Relaxed surfaces of GdTaTiO6 (P212121)

Miller indices refer to the conventional cell with roughly a = 11.0 Å, b = 7.4 Å, c = 5.3 Å. A slab's termination, or an adsorbate's site, needn't be the most stable one. Unless it was free, the lattice is the bulk crystal's, which may come from another functional.

A (201) slab (12 Gd, 72 O, 12 Ta and 12 Ti atoms), relaxed in r2SCAN:
108
Lattice="7.4201 0 0 0 15.2311 0 0 0 26.5022" pbc="T T F"
O 1.833 0.571 7.65
O 0.322 13.371 7.679
O 5.542 11.704 7.764
O 3.38 13.406 7.853
Gd 1.828 2.976 8.283
O 5.569 14.97 8.348
Ta 0.081 15.145 8.335
Ti 3.585 15.074 8.3
Ta 7.303 11.608 8.475
O 7.194 9.679 8.641
O 1.848 11.247 8.592
Ti 3.823 11.593 8.552
O 3.866 1.936 8.744
O 0.457 4.767 8.696
O 3.216 4.758 8.653
O 3.951 9.729 8.718
O 7.266 1.887 8.802
Gd 5.546 8.231 9.46
Gd 1.897 9.143 9.655
O 5.565 5.896 9.924
O 3.389 7.407 10.135
O 0.336 14.851 10.129
O 3.402 15.017 10.142
Ti 0.043 5.392 10.231
O 4.191 12.155 10.247
O 6.935 12.187 10.205
Ta 3.646 5.471 10.263
O 0.29 7.417 10.282
O 1.858 2.254 10.409
Ta 3.819 1.92 10.636
Ti 7.342 2.025 10.722
Gd 5.526 14.081 10.841
O 5.599 1.182 10.943
O 1.846 5.204 11.059
O 4.226 3.694 11.15
O 6.931 3.697 11.166
O 0.5 9.779 11.508
O 3.228 9.753 11.558
O 5.547 8.342 11.667
O 1.878 12.194 11.69
Gd 1.841 14.557 11.907
Ti 3.648 11.437 11.965
Ta 0.077 11.547 12.088
Ta 7.399 7.919 12.264
O 0.443 1.221 12.444
O 4.024 6.108 12.433
Ti 3.763 7.967 12.384
O 5.573 11.174 12.375
O 3.271 1.179 12.463
O 4.042 13.636 12.532
O 7.095 6.076 12.557
O 7.116 13.547 12.552
O 1.864 7.649 12.694
Gd 5.578 4.425 13.13
Gd 1.868 5.357 13.372
O 5.574 2.132 13.809
O 3.385 3.706 13.945
O 6.981 8.603 14.04
O 0.332 11.377 13.971
O 3.406 11.466 13.95
Ti 0.053 1.814 14.118
O 0.314 3.674 14.07
O 4.153 8.56 14.058
O 1.863 13.839 14.127
Ta 3.688 1.863 14.238
Ta 3.788 13.465 14.414
Ti 7.359 13.576 14.538
Gd 5.551 10.456 14.595
O 1.837 1.439 14.836
O 5.588 12.819 14.813
O 6.938 0.029 14.945
O 4.21 0.003 14.995
O 3.221 6.085 15.337
O 5.556 4.578 15.444
O 0.516 6.088 15.352
O 1.889 8.6 15.56
Gd 1.816 10.932 15.661
Ti 3.632 7.756 15.78
Ta 0.109 7.861 15.866
O 5.568 7.527 16.094
O 4 2.365 16.221
Ta 7.356 4.311 16.24
Ti 3.754 4.389 16.272
O 3.224 12.826 16.297
O 0.48 12.858 16.255
O 7.099 2.374 16.368
O 7.112 9.997 16.36
O 4.046 10.162 16.373
O 1.855 3.886 16.579
Gd 5.607 0.638 16.847
Gd 1.837 1.551 17.042
O 3.556 7.895 17.701
O 0.241 0.053 17.784
O 4.167 5.015 17.807
O 6.926 5.025 17.849
O 0.157 7.846 17.758
O 3.485 0.102 17.863
O 5.559 13.765 17.91
Ti 0.112 13.42 17.95
Ta 3.592 13.405 18.028
Gd 5.538 6.806 18.219
Ta 3.791 9.868 18.167
Ti 7.295 9.939 18.202
O 1.86 10.044 18.153
O 7.091 11.607 18.65
O 1.832 13.309 18.738
O 4.033 11.642 18.824
O 5.543 9.211 18.852

A (121) slab (16 Gd, 96 O, 16 Ta and 16 Ti atoms), relaxed in r2SCAN with the first 58 atoms held:
144
Lattice="12.206 0 0 -4.5332 12.0488 0 0 0 27.5887" pbc="T T F"
O 1.817 0.971 11.491
O -0.905 5.014 11.733
Ti 6.844 8.163 11.745
O 4.674 1.664 11.82
Ta 9.222 2.114 11.866
O 9.077 7.832 11.948
Ta 0.681 8.489 12
Ti 2.835 2.356 12.055
Gd 9.024 5.498 12.058
O 7.344 1.869 12.214
O 1.454 3.701 12.449
Gd 2.721 5.799 12.351
Gd 1.552 11.831 12.358
Gd 11.988 0.14 12.579
Ta 5.859 3.213 12.585
Ti 3.705 9.21 12.704
O 7.464 9.78 12.704
Ti -0.305 3.539 12.84
O 4.133 4.015 12.891
Ta -2.682 9.452 12.893
O 9.711 0.571 12.97
O 9.669 3.422 13.21
O 7.022 4.635 13.158
O 0.833 6.939 13.219
O -0.805 9.174 13.215
O 1.865 9.606 13.318
O 6.685 7.359 13.536
O 3.701 7.508 13.633
O -2.75 11.329 13.682
O 2.839 1.866 13.932
O 4.722 10.092 13.911
O -0.145 1.995 14.053
O 0.14 11.738 14.219
O 7.352 0.194 14.417
O 5.707 2.405 14.384
O -0.449 4.711 14.414
O 9.015 5.957 14.425
O 2.408 5.404 14.743
O -3.172 8.753 14.656
Ti 4.577 11.903 14.668
Ta 6.955 5.854 14.789
Ta 2.947 0.18 14.923
O 6.81 11.572 14.871
Ti 0.568 6.095 14.979
Gd 6.757 9.237 14.981
O 5.078 5.609 15.137
Gd 3.818 3.522 15.281
Gd 0.455 9.538 15.274
O -0.813 7.44 15.372
Gd 9.722 3.88 15.502
Ta 3.592 6.952 15.508
Ti 5.971 0.901 15.627
O 9.73 1.471 15.627
Ta -0.416 1.143 15.816
Ti -2.571 7.278 15.763
O 1.866 7.755 15.814
O 7.445 4.311 15.893
O 4.756 8.375 16.081
O 6.556 11.933 7.799
O 9.502 2.852 7.985
O 2.801 6.436 8.19
O 4.7 4.17 8.419
O 7.584 4.93 8.503
O -0.563 9.451 8.645
O -3.3 10.544 8.626
O 5.674 7.002 8.684
O 1.281 1.306 8.826
O 2.365 10.117 8.85
Ti 9.242 4.305 8.866
Gd 11.258 1.785 9.001
O -0.724 4.182 8.983
Ta 6.998 10.614 9.006
O 4.984 10.202 9.129
Ta 3.188 4.959 9.213
Ti 0.504 10.636 9.242
O 3.802 0.111 9.258
Gd 3.87 8.086 9.351
Gd 4.972 2.182 9.536
Ti 6.21 5.573 9.528
O -2.256 6.19 9.554
Ti 1.968 0.01 9.715
Gd -2.49 8.598 9.698
O 6.462 0.393 9.807
Ta 3.576 11.431 9.752
O 7.386 8.897 10.026
Ta -0.407 5.647 10.084
O 9.222 0.931 10.159
O 3.063 3.198 10.304
O 1.474 5.441 10.287
O 7.27 11.809 10.362
O 4.151 5.904 10.489
O 8.992 3.672 10.629
O 6.013 3.763 10.748
O -0.361 7.614 10.657
O 7.096 6.378 10.996
O 0.548 10.24 11.058
O -2.393 10.293 11.166
O 2.418 8.066 11.284
O 11.257 2.254 11.489
O 5.058 8.566 11.497
O 3.426 10.796 11.472
O 1.487 0.819 16.128
O -1.406 10.597 16.113
O 7.453 7.112 16.156
O 4.136 1.234 16.263
O 4.401 11.069 16.424
O 1.465 11.182 16.523
O -0.541 3.033 16.609
O 0.511 5.578 16.812
O 6.913 1.729 16.897
O 9.768 5.677 16.99
O 2.406 3.404 17.133
O 5.083 3.902 17.312
O 3.443 6.184 17.297
O 6.823 9.614 17.253
O -2.626 8.409 17.398
Ti 6.876 3.656 17.489
O 11.335 0.476 17.576
O 0.145 9.057 17.831
Ta 4.686 9.435 17.844
Ti -1.66 9.93 17.801
Gd 9.021 0.772 17.866
Gd 1.53 7.115 18.042
O 8.821 3.139 18.062
Ta 0.487 3.831 18.099
Gd 2.731 1.211 18.259
O 2.775 9.248 18.331
Ta 1.405 10.764 18.328
Ti 3.453 4.297 18.382
O -2.946 11.145 18.357
O 7.339 5.1 18.544
Gd 7.499 7.638 18.555
Ti 7.313 10.782 18.582
Ta 9.407 4.993 18.689
O 5.291 8.004 18.789
O -0.352 11.368 18.773
O 0.877 2.268 18.945
O 5.317 10.864 18.955
O 2.583 11.959 19.002
O -1.03 4.403 19.135
O 1.79 5.051 19.069
O 3.715 2.924 19.396
O 9.172 6.488 19.687
O 7.652 9.531 19.734

A (010) slab (8 Gd, 48 O, 8 Ta and 8 Ti atoms), relaxed in r2SCAN:
72
Lattice="5.2599 0 0 0 11.0146 0 0 0 30.2597" pbc="T T F"
O 0.322 4.253 7.614
O 0.937 7.172 7.734
Gd 4.318 6.063 7.867
O 2.245 2.448 8.865
O 3.34 7.94 8.935
Ta 1.121 3.942 9.241
O 2.597 5.267 9.161
O 2.799 10.742 9.284
Ti 1.55 7.21 9.385
Ti 4.116 9.428 9.748
Ta 3.64 1.438 9.806
O 0.103 5.769 9.813
O 5.154 0.234 9.873
O 4.719 3.061 9.951
O 0.642 8.733 9.984
Gd 3.732 4.971 11.344
O 2.262 6.822 11.35
O 1.643 3.895 11.357
Gd 1.459 10.479 11.387
O 2.958 1.305 11.487
O 3.57 9.379 11.457
O 4.606 3.15 12.778
O 0.636 8.688 12.782
O 0.042 5.794 12.898
O 5.132 0.254 12.994
Ti 1.145 3.846 13.143
Ta 1.542 6.998 13.068
Ti 3.759 1.655 13.38
O 2.534 5.222 13.514
Ta 4.155 9.498 13.478
O 2.652 10.694 13.628
O 1.98 2.323 13.737
O 3.286 7.805 13.764
O 0.416 4.198 15.053
Gd 4.162 5.996 15.095
O 0.997 7.09 15.099
Gd 1.098 0.49 15.163
O 4.262 1.583 15.159
O 4.845 9.705 15.206
O 1.974 2.299 16.496
O 3.28 7.832 16.522
O 2.608 5.188 16.632
O 2.727 10.73 16.745
Ta 1.106 3.992 16.782
Ti 1.502 7.164 16.878
Ti 4.115 9.355 17.115
Ta 3.718 1.491 17.191
O 0.127 5.762 17.266
O 5.219 0.288 17.361
O 4.623 3.182 17.477
O 0.656 8.659 17.481
O 1.691 3.872 18.803
O 2.299 6.811 18.774
O 2.999 1.315 18.909
Gd 3.802 4.973 18.873
O 3.617 9.402 18.902
Gd 1.529 10.479 18.914
O 4.618 3.226 20.275
O 0.541 8.568 20.309
O 5.157 0.26 20.446
O 0.104 5.74 20.391
Ti 1.144 3.92 20.512
Ta 1.619 6.944 20.456
Ti 3.71 1.702 20.874
O 2.461 5.234 20.977
Ta 4.138 9.449 21.017
O 2.662 10.774 21.097
O 1.919 2.433 21.324
O 3.014 7.956 21.395
Gd 0.941 0.555 22.392
O 4.323 1.665 22.525
O 4.937 9.761 22.645

A (301) slab (16 Gd, 96 O, 16 Ta and 16 Ti atoms), relaxed in r2SCAN:
144
Lattice="7.4201 0 0 0 19.2437 0 0 0 27.4703" pbc="T T F"
O 0.559 9.622 7.683
O 6.637 1.48 7.755
O 5.504 16.235 8.215
O 3.555 4.242 8.301
O 0.263 17.899 8.344
O 0.3 4.34 8.364
O 3.276 17.835 8.588
Gd 5.734 3.326 8.671
O 1.94 6.498 8.671
O 7.155 14.113 8.664
O 3.905 14.119 8.751
O 1.851 1.009 8.947
O 5.626 5.691 8.916
Ta 7.287 16.046 8.879
O 5.467 10.164 9.024
O 1.806 15.635 8.952
Ti 3.812 15.976 8.953
Ta 7.334 0.377 9.051
Gd 5.527 12.532 9.13
Ta 3.69 5.943 9.16
Ti 0.165 6.028 9.209
Ti 0.077 9.595 9.241
Ti 3.533 0.102 9.385
Gd 1.831 13.388 9.544
Gd 1.854 3.221 9.608
O 5.463 19.121 9.573
O 3.36 11.617 9.709
O 7.053 7.757 9.845
Ta 3.736 9.714 9.833
O 4.193 7.785 9.853
O 0.232 11.587 9.862
O 1.897 9.3 10.11
O 4.029 2.206 10.16
O 7.103 2.279 10.22
O 4.195 16.235 10.727
O 6.948 16.292 10.694
O 0.526 5.144 10.813
O 3.289 5.124 10.794
O 0.26 19.164 11.119
O 3.349 19.078 11.207
O 5.514 12.193 11.356
O 0.49 13.643 11.523
O 3.2 13.66 11.567
Gd 5.577 18.086 11.642
O 4.098 9.855 11.662
O 1.854 2.21 11.772
Gd 5.738 7.951 11.787
O 7.106 9.801 11.854
Ta 7.354 11.672 11.868
Ti 7.364 1.741 12.001
Ta 3.759 1.805 12.046
Ti 3.712 11.931 12.055
O 1.861 15.982 12.141
O 1.873 11.338 12.229
O 5.561 1.078 12.258
O 5.629 5.684 12.286
Ti 3.651 15.299 12.292
Ta 0.039 15.268 12.418
Gd 1.879 9.029 12.489
Ti 0.097 5.113 12.593
O 5.557 14.837 12.631
Ta 3.706 5.377 12.729
O 3.456 7.292 12.744
Gd 1.781 18.263 12.723
O 0.374 7.218 12.809
O 4.229 3.424 12.933
O 6.986 3.377 12.954
O 1.899 4.892 13.233
O 7.111 17.144 13.234
O 4.024 17.221 13.22
O 0.436 0.72 13.703
O 3.233 0.766 13.711
O 6.943 12.008 13.76
O 4.146 12.053 13.768
O 5.609 7.881 14.238
O 3.401 14.874 14.236
O 0.314 14.797 14.251
O 0.519 9.349 14.538
O 3.276 9.397 14.516
O 7.166 5.482 14.726
O 4.085 5.555 14.661
Ta 7.416 7.397 14.742
Gd 5.491 13.754 14.747
O 1.847 17.18 14.84
Ti 3.807 7.66 14.878
Gd 5.589 3.745 14.982
Ta 3.748 16.75 15.053
O 5.583 1.436 15.242
O 1.919 7.09 15.185
O 1.851 11.695 15.213
Ti 7.361 16.718 15.179
O 5.571 16.035 15.329
Ti 0.002 0.842 15.416
Ta 0.049 10.969 15.426
Ti 3.654 11.032 15.47
Ta 3.644 1.102 15.603
O 3.396 2.973 15.617
Gd 2.027 4.823 15.683
O 5.564 10.564 15.699
O 0.388 2.919 15.808
Gd 1.867 13.931 15.83
O 4.2 18.374 15.948
O 6.91 18.358 15.904
O 1.804 0.581 16.115
O 7.059 12.939 16.264
O 3.97 12.853 16.352
O 4.236 7.63 16.658
O 6.999 7.649 16.677
O 0.485 15.782 16.744
O 3.238 15.725 16.777
O 3.393 10.495 17.251
O 0.319 10.567 17.311
O 5.607 3.473 17.361
O 3.942 1.187 17.609
Ta 0.026 3.059 17.638
O 0.483 4.989 17.617
O 3.343 5.017 17.626
O 7.07 1.156 17.761
Gd 5.564 9.553 17.863
O 1.753 12.896 17.898
Gd 5.542 18.629 17.927
Ti 7.243 12.671 18.086
Ti 3.787 3.178 18.229
Gd 1.817 0.242 18.341
Ti 3.875 6.746 18.262
Ta 7.4 6.831 18.311
O 1.757 2.61 18.446
Ta 3.624 12.397 18.42
O 5.561 11.765 18.524
Ti 0.102 16.041 18.518
O 5.517 16.382 18.519
O 1.916 7.083 18.555
Ta 3.577 15.972 18.592
O 0.195 17.898 18.72
O 5.65 6.276 18.8
Gd 2.025 9.448 18.8
O 3.445 17.904 18.807
O 6.987 14.182 18.883
O 4.011 8.433 19.107
O 3.973 14.119 19.127
O 7.265 8.532 19.17
O 1.794 15.782 19.256
O 2.927 11.294 19.716
O 4.269 3.152 19.788

A (211) slab (16 Gd, 96 O, 16 Ta and 16 Ti atoms), relaxed in r2SCAN with the first 54 atoms held:
144
Lattice="9.0953 0 0 -3.0117 13.9634 0 0 0 28.6088" pbc="T T F"
Gd 5.216 10.421 11.837
Ta -0.66 12.914 11.917
O 8.346 0.966 12.035
Ta 2.137 9.001 12
O -1.725 11.31 12.017
O 4.264 4.231 12.085
Ta 0.706 5.694 12.224
O 5.848 2.047 12.307
Gd 6.684 4.24 12.428
O 6.082 6.617 12.355
O 3.982 8.515 12.517
O 3.058 13.267 12.781
O 1.531 7.287 12.92
O 0.618 12.039 13.147
Gd 0.883 2.369 13.211
O 1.526 0.016 13.292
Ti 6.9 0.803 13.359
O 1.788 4.532 13.371
O 3.311 2.295 13.605
O -0.773 5.6 13.622
Ti 5.253 7.544 13.667
O 6.267 9.243 13.704
Ti 2.458 11.655 13.735
Gd -0.585 10.119 13.843
Ti 3.641 4.511 13.943
O 1.835 9.785 13.918
O 4.31 11.105 13.896
O 7.824 2.761 14.029
O 3.806 6.3 14.149
O 5.481 4.035 14.46
O 5.159 13.888 14.581
O -2.224 11.61 14.87
O 5.885 1.254 14.998
O 6.304 6.828 15.131
O -0.254 8.147 15.054
Gd 2.174 7.784 15.222
Ta -2.091 13.505 15.179
Ta 5.393 10.277 15.302
Ta -0.905 6.363 15.384
O 4.328 8.673 15.402
O 2.293 12.292 15.42
O 1.222 1.594 15.47
Ta 6.759 3.056 15.609
O 3.04 3.98 15.74
O -0.205 13.373 15.692
Gd 3.642 1.603 15.813
O 0.94 5.877 15.902
O 0.017 10.629 16.166
O 7.584 4.65 16.305
O 6.671 9.402 16.532
Gd 3.925 13.695 16.596
O 4.568 11.342 16.677
Ti 0.846 12.129 16.744
O 7.842 1.895 16.756
O 4.595 9.606 7.56
O 5.235 5.183 7.757
O 6.521 2.847 7.862
O 5.912 12.866 7.86
O 2.725 6.997 8.149
O 4.132 0.337 8.214
O 3.198 11.93 8.409
Ta 6.865 4.772 8.49
Gd -1.077 12.926 8.543
Ta 4.948 11.367 8.554
Ta 5.404 1.586 8.709
O -0.245 4.604 8.706
O 7.344 6.703 8.744
O 2.255 3.622 8.752
Ta 3.828 8.389 8.841
O -0.044 9.06 9.023
Gd 0.602 6.898 9.058
O -2.072 10.969 9.101
O -0.012 1.804 9.421
Gd 3.79 5.051 9.493
O 6.542 0.625 9.805
Ti 0.862 3.419 9.762
O 4.905 7.195 9.774
O 4.519 2.698 9.901
O 4.397 9.93 9.93
O 6.266 4.796 10.232
O 2.31 8.453 10.186
Ti -0.809 10.073 10.18
O 0.186 11.895 10.233
Ti 8.489 0.353 10.349
O 4.887 12.407 10.391
Gd 2.441 12.594 10.377
Ti 6.745 7.146 10.522
O -1.791 13.679 10.484
O 1.758 5.525 10.62
O 6.829 8.886 10.816
O -0.579 6.687 11.105
O 2.091 2.518 11.245
O 3.816 0.283 11.437
O -0.177 3.942 11.643
Ta 3.905 2.206 11.775
O 0.26 9.453 11.801
O 2.747 10.835 11.796
Ti 2.237 4.951 16.986
Ti -0.503 8.961 16.991
O -2.744 13.612 16.99
O 5.312 2.954 17.085
Gd 5.462 7.473 17.148
Ti 0.591 1.952 17.244
O 3.224 6.586 17.167
O -1.219 7.13 17.317
O 1.273 8.417 17.312
O 4.727 0.002 17.48
O 0.774 3.722 17.576
O 2.42 1.406 17.84
O 2.133 11.208 18.04
O 3.887 8.984 18.313
O -0.196 12.466 18.418
O 3.275 4.14 18.493
O 5.818 5.507 18.492
Ta 3.93 10.854 18.531
Gd -0.864 5.169 18.658
O -0.678 9.642 18.709
O 4.241 13.02 18.791
Ta 5.116 3.55 18.907
Ta 2.35 7.702 18.888
O 0.016 1.32 18.992
O 1.233 6.073 19.006
Ta 3.533 0.408 19.071
Gd -2.369 13.063 19.104
O 5.862 10.921 19.158
O 7.048 3.196 19.366
O 4.527 1.939 19.699
O 6.063 8.045 19.774
Ti 6.997 9.645 19.851
Gd 0.808 10.97 20.02
O 3.534 6.769 20.105
O 1.639 8.908 20.056
Ti 5.662 6.213 20.233
O 2.161 0.141 20.297
Ti 8.314 2.211 20.302
O 1.734 13.254 20.33
Gd 2.434 4.745 20.389
O 3.47 11.266 20.439
Ti 3.51 13.156 20.448
O 4.738 4.515 20.649
O 7.29 5.827 20.646
O 0.419 3.493 20.665
O 7.567 0.578 21.103
O -1.167 10.52 21.068

A (021) slab (16 Gd, 96 O, 16 Ta and 16 Ti atoms), relaxed in r2SCAN:
144
Lattice="11.0146 0 0 0 12.8734 0 0 0 28.6796" pbc="T T F"
O 7.096 0.225 7.813
O 7.495 3.624 8.026
O 4.18 0.79 8.114
O 5.248 10.937 8.148
O 5.103 4.349 8.594
Gd 6.032 2.077 8.742
O 8.519 6.289 8.911
Ti 7.147 11.813 8.933
Ta 6.989 5.129 8.953
O 2.282 4.797 9.097
O 9.392 9.039 9.246
Ta 4.24 12.177 9.163
O 5.756 6.697 9.304
Gd 4.985 8.831 9.296
Ti 3.821 5.537 9.372
O 3.175 7.411 9.533
O 1.29 9.476 9.526
O 0.239 6.785 9.58
O 8.794 12.173 9.719
O 6.864 10.048 9.981
Ta 9.483 7.456 10.147
O 5.829 12.695 10.073
O 0.282 12.815 10.084
Ti 1.546 7.983 10.367
O 3.862 10.548 10.394
Gd 10.572 10.561 10.393
O 7.902 1.912 10.461
Gd 0.588 4.655 10.549
O 3.11 0.265 10.569
Ti 9.428 0.887 10.563
O 10.803 2.315 10.741
O 7.086 4.563 10.714
Ta 1.466 1.158 10.942
O 5.243 2.35 11.003
O 2.353 2.946 11.142
O 4.204 5.119 11.137
O 7.828 7.819 11.291
O 9.688 5.728 11.488
O 10.724 8.445 11.482
O 5.231 8.537 11.565
Ta 7.081 9.579 11.81
O 1.619 6.189 11.868
Gd 6.059 6.314 11.925
Ti 7.16 2.913 11.993
O 2.348 8.896 12.038
O 8.711 10.565 12.044
Ta 4.019 3.358 12.081
Ti 3.845 9.858 12.17
Gd 5.001 0.185 12.346
O 9.446 0.374 12.284
O 5.823 10.896 12.55
O 1.248 0.801 12.705
O 0.279 11.04 12.66
O 8.697 3.48 12.784
O 3.176 11.573 12.876
O 5.803 4.02 12.952
O 0.307 4.144 13.023
O 6.829 1.43 13.057
Ti 9.411 5.277 13.193
O 3.943 1.957 13.389
O 7.84 6.18 13.538
Gd 10.464 2.089 13.581
O 3.192 4.531 13.567
Ta 1.549 5.516 13.62
Gd 0.513 8.753 13.609
Ta 9.526 11.555 13.592
O 7.104 8.849 13.749
Ti 1.659 11.921 13.803
O 10.749 6.513 13.992
O 5.202 6.633 14.052
O 4.212 9.333 14.087
O 2.323 7.249 14.325
O 7.83 12.062 14.354
O 9.72 9.977 14.591
O 10.709 12.678 14.626
O 5.242 12.797 14.686
Ti 7.166 7.389 14.875
O 1.596 10.462 14.929
O 2.333 0.257 15.14
Ta 7.056 0.921 15.058
O 8.699 1.906 15.111
Gd 4.957 4.349 15.097
Ta 4.018 7.756 15.086
Gd 6.021 10.558 15.069
O 9.45 4.48 15.29
Ti 3.904 1.161 15.485
O 1.322 5.007 15.621
O 5.814 2.294 15.655
O 0.296 2.417 15.727
O 8.683 7.738 15.802
O 3.189 2.957 15.895
O 6.756 5.636 15.973
O 5.786 8.271 16.018
O 0.316 8.415 16.129
Gd 10.508 6.252 16.332
O 3.939 6.063 16.394
Ti 9.352 9.452 16.509
Ta 9.526 3.079 16.598
O 3.204 8.745 16.634
O 7.855 10.415 16.64
Ti 1.653 3.525 16.686
Gd 0.551 0.124 16.753
O 7.126 0.249 16.81
Ta 1.573 9.732 16.868
O 10.738 10.774 17.114
O 4.181 0.709 17.19
O 5.216 10.866 17.196
O 2.321 11.492 17.387
O 9.711 1.318 17.541
O 7.861 3.491 17.536
O 10.75 4.088 17.675
Ta 6.973 5.279 17.737
O 5.296 4.122 17.937
O 1.578 1.875 17.964
Gd 6.095 1.782 18.129
Ti 3.921 5.55 18.115
O 8.618 6.172 18.11
O 2.394 4.525 18.217
Gd 5.065 8.749 18.285
O 9.369 8.763 18.284
Ti 7.054 11.328 18.311
Ta 3.976 11.855 18.531
O 5.789 6.495 18.595
O 0.321 6.616 18.605
O 1.357 9.262 18.697
O 3.287 7.137 18.959
O 8.683 11.899 19.146
O 5.746 12.526 19.098
O 6.797 9.835 19.152
Ti 9.329 0.901 19.306
O 3.885 10.272 19.432
Gd 10.493 10.48 19.382
O 0.248 12.613 19.374
Ta 9.747 7.134 19.515
O 7.789 1.641 19.582
Ta 1.482 1.308 19.725
Ti 1.64 7.498 19.746
O 3.012 0.148 19.768
Gd 0.525 4.36 19.936
O 10.611 2.089 20.084
O 10.756 8.373 20.53
O 9.687 5.648 20.565
O 1.988 2.813 20.653
O 1.589 6.212 20.865

A (011) slab (12 Gd, 72 O, 12 Ta and 12 Ti atoms), relaxed in r2SCAN:
108
Lattice="9.0953 0 0 0 11.0146 0 0 0 29.8937" pbc="T T F"
O 5.461 5.302 7.508
O 5.88 2.349 8.286
Ta 5.314 6.848 8.582
O 4.463 8.52 8.555
Ti 5.208 3.81 8.826
O 4.189 0.268 9.471
O 3.589 3.216 9.61
O 8.911 5.231 9.573
O 4.158 5.945 9.656
O 6.758 7.054 9.707
Gd 6.445 0.698 9.773
O 8.153 2.286 9.869
O 1.993 9.388 9.893
Gd 2.075 4.936 10.029
O 6.267 4.318 10.288
Ta 3.772 9.516 10.263
O 1.67 1.254 10.359
Ti 3.321 1.543 10.68
Ti 8.541 6.943 10.709
Ta 8.174 3.84 10.759
O 5.826 9.684 10.879
O 1.277 6.842 11.001
O 8.322 8.675 11.33
O 5.463 1.663 11.451
O 3.803 7.869 11.459
Gd 0.888 10.512 11.526
O 0.9 3.887 11.57
Gd 5.418 6.055 11.721
O 7.764 0.3 11.822
O 3.284 10.72 11.804
O 7.85 5.867 11.946
O 3.208 5.222 12.03
Ti 6.823 9.403 12.393
O 3.006 2.35 12.522
O 7.553 3.229 12.566
Ta 2.417 7.087 12.665
Ta 6.699 1.517 12.927
O 1.519 8.726 13.036
Ti 2.231 3.857 13.106
O 6.076 7.857 13.065
O 5.857 10.752 13.541
O 1.299 5.855 13.702
O 1.202 0.29 13.767
O 5.824 5.214 13.762
Gd 3.615 0.497 13.978
O 8.173 9.446 14.049
O 5.283 2.32 14.14
O 3.666 7.086 14.123
O 0.744 3.198 14.186
Gd 8.27 4.989 14.155
O 7.819 1.306 14.568
O 3.274 4.201 14.64
Ti 5.552 7.143 14.837
Ta 0.851 9.484 14.774
Ti 0.516 1.636 15.057
Ta 5.218 3.976 15.12
O 7.345 6.814 15.326
O 2.794 9.709 15.254
O 5.324 8.706 15.709
Gd 6.893 10.496 15.74
O 2.403 1.578 15.772
O 6.99 3.939 15.846
O 0.785 7.827 15.755
Gd 2.453 6.005 15.917
O 4.866 5.797 16.127
O 0.244 10.721 16.133
O 4.77 0.348 16.193
O 0.211 5.245 16.354
O 9.088 2.35 16.83
Ti 3.837 9.365 16.789
O 4.549 3.219 16.859
Ta 8.464 7.024 16.967
Ta 3.652 1.58 17.23
O 7.61 8.736 17.328
O 3.062 7.857 17.373
Ti 8.341 3.896 17.502
O 7.314 0.36 17.948
O 2.86 10.729 17.864
O 2.784 5.213 18.091
O 7.4 5.807 18.072
Gd 0.65 0.548 18.174
O 5.168 9.394 18.325
O 2.265 2.361 18.436
Gd 5.181 5.005 18.369
O 0.605 7.171 18.444
O 6.842 3.168 18.565
O 4.791 1.335 18.894
O 0.243 4.177 19.016
Ta 6.989 9.347 19.136
Ti 6.623 1.436 19.186
Ti 2.748 7.051 19.215
O 4.398 6.761 19.536
Ta 2.297 4.009 19.631
O 8.897 9.825 19.607
Gd 3.993 10.443 19.866
O 4.075 3.881 20.002
O 7.011 7.793 20.025
Gd 8.719 6.205 20.122
O 1.91 0.437 20.238
O 8.405 1.547 20.187
O 2.48 8.723 20.285
O 6.253 10.738 20.322
O 1.879 5.775 20.424
Ti 0.86 9.317 21.068
Ta 0.754 1.341 21.312
O 1.606 3.013 21.339
O 0.188 7.856 21.609
O 0.607 10.809 22.387
